Relaxed structures from a DFT study of the reaction SiH2Cl2(g) → SiH2Cl* + Cl* (dissociative adsorption) at the two atoms of one dimer (bare Si and bare Si) on otherwise H-covered Si(001)-2×1, with one P atom just under the site

They can include metastable forms and reference structures, such as a clean host or a free molecule. Learned potentials proposed many of the starting structures, and made any amorphous part.

A slab (Cl2H48PSi112, net moment 1 μB), relaxed in r2SCAN+rVV10 with the first 64 atoms held:
163
Lattice="15.3748 0 0 0 15.3748 0 0 0 27.5" pbc="T T F"
H 1.922 0.789 6
H 5.766 0.789 6
H 9.609 0.789 6
H 13.453 0.789 6
H 1.922 3.055 6
H 5.766 3.055 6
H 9.609 3.055 6
H 13.453 3.055 6
H 1.922 4.633 6
H 5.766 4.633 6
H 9.609 4.633 6
H 13.453 4.633 6
H 1.922 6.899 6
H 5.766 6.899 6
H 9.609 6.899 6
H 13.453 6.899 6
H 1.922 8.476 6
H 5.766 8.476 6
H 9.609 8.476 6
H 13.453 8.476 6
H 1.922 10.742 6
H 5.766 10.742 6
H 9.609 10.742 6
H 13.453 10.742 6
H 1.922 12.32 6
H 5.766 12.32 6
H 9.609 12.32 6
H 13.453 12.32 6
H 1.922 14.586 6
H 5.766 14.586 6
H 9.609 14.586 6
H 13.453 14.586 6
Si 1.922 1.922 6.968
Si 5.766 1.922 6.968
Si 9.609 1.922 6.968
Si 13.453 1.922 6.968
Si 1.922 5.766 6.968
Si 5.766 5.766 6.968
Si 9.609 5.766 6.968
Si 13.453 5.766 6.968
Si 1.922 9.609 6.968
Si 5.766 9.609 6.968
Si 9.609 9.609 6.968
Si 13.453 9.609 6.968
Si 1.922 13.453 6.968
Si 5.766 13.453 6.968
Si 9.609 13.453 6.968
Si 13.453 13.453 6.968
Si 0 1.922 8.327
Si 3.844 1.922 8.327
Si 7.687 1.922 8.327
Si 11.531 1.922 8.327
Si 0 5.766 8.327
Si 3.844 5.766 8.327
Si 7.687 5.766 8.327
Si 11.531 5.766 8.327
Si 0 9.609 8.327
Si 3.844 9.609 8.327
Si 7.687 9.609 8.327
Si 11.531 9.609 8.327
Si 0 13.453 8.327
Si 3.844 13.453 8.327
Si 7.687 13.453 8.327
Si 11.531 13.453 8.327
Si 7.651 -0.001 9.68
Si 11.562 0 9.685
Si 15.335 0.001 9.686
Si 3.873 3.846 9.682
Si 7.655 3.84 9.671
Si 11.568 3.846 9.686
Si 15.341 3.846 9.688
Si 3.88 7.684 9.687
Si 7.662 7.689 9.679
Si 11.569 7.684 9.687
Si 15.345 7.686 9.689
Si 3.879 11.531 9.686
Si 7.656 11.533 9.682
Si 11.564 11.532 9.687
Si 15.338 11.531 9.687
Si 3.869 15.373 9.681
Si 9.601 3.835 10.947
Si 1.923 3.846 10.963
Si 1.928 7.688 10.965
Si 9.611 7.712 10.959
Si 1.921 11.529 10.956
Si 9.608 11.532 10.956
Si 1.916 15.372 10.957
Si 9.603 15.368 10.953
Si 13.447 0.003 11.135
Si 5.774 3.828 11.111
Si 13.453 3.851 11.136
Si 5.78 7.706 11.123
Si 13.456 7.692 11.135
Si 5.771 11.525 11.125
Si 13.45 11.526 11.136
Si 5.759 15.361 11.114
Si 9.629 5.771 12.245
Si 1.914 1.92 12.272
Si 9.6 1.916 12.261
Si 1.952 5.766 12.284
Si 1.925 9.612 12.279
Si 9.6 9.623 12.287
Si 1.917 13.45 12.273
Si 9.601 13.451 12.273
Si 5.746 1.907 12.506
Si 13.443 1.931 12.538
Si 5.804 5.759 12.493
Si 13.457 5.775 12.541
Si 5.797 9.616 12.54
Si 13.445 9.605 12.549
Si 5.765 13.447 12.524
Si 13.444 13.452 12.535
Si 7.77 1.926 13.732
P 7.839 5.83 13.673
Si 0.107 1.925 13.773
Si 3.729 1.915 13.76
Si 11.397 1.933 13.77
Si 0.13 5.772 13.784
Si 3.786 5.765 13.783
Si 11.41 5.801 13.785
Si 7.815 9.501 13.794
Si 0.115 9.604 13.779
Si 3.754 9.615 13.754
Si 11.408 9.604 13.785
Si 0.106 13.449 13.77
Si 3.733 13.45 13.762
Si 7.791 13.434 13.771
Si 11.408 13.452 13.771
Si 8.35 3.917 14.861
Si 10.61 7.694 14.899
Si 8.39 0.008 14.982
Si 10.797 0.006 14.984
Si 0.738 3.843 14.991
Si 3.148 3.838 14.986
Si 10.755 3.871 14.958
Si 0.766 7.691 14.995
Si 3.17 7.697 14.981
Si 0.724 11.53 14.991
Si 3.133 11.528 14.984
Si 8.383 11.481 14.979
Si 10.791 11.532 14.99
Si 0.716 15.373 14.986
Si 3.125 15.37 14.983
Si 8.206 7.598 15.228
H 7.728 4.1 16.203
H 0.185 0 16.382
H 3.664 0.002 16.376
H 7.85 0.024 16.374
H 11.326 0.015 16.38
H 0.222 3.832 16.392
H 3.683 3.823 16.38
H 11.175 3.849 16.388
H 0.289 7.692 16.404
H 3.703 7.702 16.374
H 0.195 11.536 16.387
H 3.672 11.532 16.376
H 7.861 11.519 16.378
H 11.313 11.563 16.387
Cl 13.337 5.921 17.229
Cl 13.203 9.273 17.347
H 11.079 7.476 18.118
Si 12.547 7.537 18.204
H 13.047 7.507 19.59

A slab (Cl2H48PSi112, net moment 1 μB), relaxed in r2SCAN+rVV10 with the first 64 atoms held:
163
Lattice="15.3748 0 0 0 15.3748 0 0 0 27.5" pbc="T T F"
H 1.922 0.789 6
H 5.766 0.789 6
H 9.609 0.789 6
H 13.453 0.789 6
H 1.922 3.055 6
H 5.766 3.055 6
H 9.609 3.055 6
H 13.453 3.055 6
H 1.922 4.633 6
H 5.766 4.633 6
H 9.609 4.633 6
H 13.453 4.633 6
H 1.922 6.899 6
H 5.766 6.899 6
H 9.609 6.899 6
H 13.453 6.899 6
H 1.922 8.476 6
H 5.766 8.476 6
H 9.609 8.476 6
H 13.453 8.476 6
H 1.922 10.742 6
H 5.766 10.742 6
H 9.609 10.742 6
H 13.453 10.742 6
H 1.922 12.32 6
H 5.766 12.32 6
H 9.609 12.32 6
H 13.453 12.32 6
H 1.922 14.586 6
H 5.766 14.586 6
H 9.609 14.586 6
H 13.453 14.586 6
Si 1.922 1.922 6.968
Si 5.766 1.922 6.968
Si 9.609 1.922 6.968
Si 13.453 1.922 6.968
Si 1.922 5.766 6.968
Si 5.766 5.766 6.968
Si 9.609 5.766 6.968
Si 13.453 5.766 6.968
Si 1.922 9.609 6.968
Si 5.766 9.609 6.968
Si 9.609 9.609 6.968
Si 13.453 9.609 6.968
Si 1.922 13.453 6.968
Si 5.766 13.453 6.968
Si 9.609 13.453 6.968
Si 13.453 13.453 6.968
Si 0 1.922 8.327
Si 3.844 1.922 8.327
Si 7.687 1.922 8.327
Si 11.531 1.922 8.327
Si 0 5.766 8.327
Si 3.844 5.766 8.327
Si 7.687 5.766 8.327
Si 11.531 5.766 8.327
Si 0 9.609 8.327
Si 3.844 9.609 8.327
Si 7.687 9.609 8.327
Si 11.531 9.609 8.327
Si 0 13.453 8.327
Si 3.844 13.453 8.327
Si 7.687 13.453 8.327
Si 11.531 13.453 8.327
Si 11.562 0 9.685
Si 15.335 0 9.686
Si 3.872 3.847 9.684
Si 7.654 3.841 9.672
Si 11.567 3.846 9.686
Si 15.341 3.846 9.688
Si 3.881 7.684 9.687
Si 7.662 7.689 9.68
Si 11.568 7.684 9.687
Si 15.345 7.686 9.688
Si 3.88 11.531 9.685
Si 7.656 11.533 9.682
Si 11.564 11.533 9.685
Si 15.338 11.531 9.687
Si 3.87 15.373 9.681
Si 7.651 15.373 9.68
Si 9.6 3.835 10.948
Si 1.916 -0.001 10.957
Si 1.922 3.848 10.965
Si 1.929 7.687 10.963
Si 9.611 7.708 10.96
Si 1.922 11.531 10.954
Si 9.608 11.532 10.955
Si 9.603 15.365 10.954
Si 13.447 0.003 11.134
Si 5.773 3.829 11.113
Si 13.452 3.852 11.136
Si 5.78 7.706 11.124
Si 13.456 7.69 11.133
Si 5.77 11.525 11.125
Si 13.449 11.528 11.133
Si 5.76 15.361 11.116
Si 9.628 5.769 12.25
Si 1.914 1.921 12.272
Si 9.598 1.915 12.259
Si 1.951 5.768 12.287
Si 1.929 9.612 12.274
Si 9.597 9.621 12.284
Si 9.603 13.449 12.276
Si 1.918 13.452 12.273
Si 5.747 1.908 12.508
Si 13.443 1.93 12.536
Si 5.803 5.76 12.497
Si 13.453 5.775 12.543
Si 5.796 9.616 12.54
Si 13.443 9.605 12.541
Si 5.767 13.447 12.527
Si 13.444 13.453 12.534
Si 7.771 1.928 13.736
P 7.839 5.83 13.678
Si 0.106 1.926 13.773
Si 3.728 1.916 13.761
Si 11.397 1.931 13.764
Si 0.126 5.774 13.786
Si 3.783 5.768 13.788
Si 11.408 5.8 13.794
Si 7.814 9.502 13.792
Si 0.115 9.608 13.765
Si 3.752 9.615 13.756
Si 11.407 9.598 13.778
Si 7.793 13.432 13.775
Si 0.106 13.452 13.768
Si 3.734 13.451 13.763
Si 11.411 13.45 13.776
Si 8.354 3.917 14.868
Si 10.607 7.695 14.907
Si 0.716 -0.001 14.986
Si 8.391 0.008 14.983
Si 10.799 0.007 14.984
Si 0.737 3.844 14.992
Si 3.147 3.839 14.988
Si 10.76 3.863 14.96
Si 0.753 7.699 14.993
Si 3.162 7.7 14.988
Si 0.722 11.529 14.984
Si 3.131 11.529 14.983
Si 8.387 11.477 14.981
Si 10.797 11.523 14.989
Si 3.125 15.371 14.984
Si 8.196 7.603 15.23
H 7.732 4.099 16.211
H 0.184 0 16.381
H 3.663 0.003 16.376
H 7.854 0.023 16.376
H 11.329 0.02 16.38
H 0.222 3.83 16.393
H 3.68 3.823 16.382
H 11.19 3.82 16.384
H 0.248 7.721 16.395
H 3.693 7.707 16.382
H 0.188 11.527 16.379
H 3.667 11.532 16.376
H 7.866 11.513 16.381
H 11.331 11.531 16.384
Cl 13.363 5.852 17.255
H 11.982 8.295 17.905
Cl 10.223 6.066 18.41
Si 12.074 6.923 18.432
H 12.587 6.873 19.812
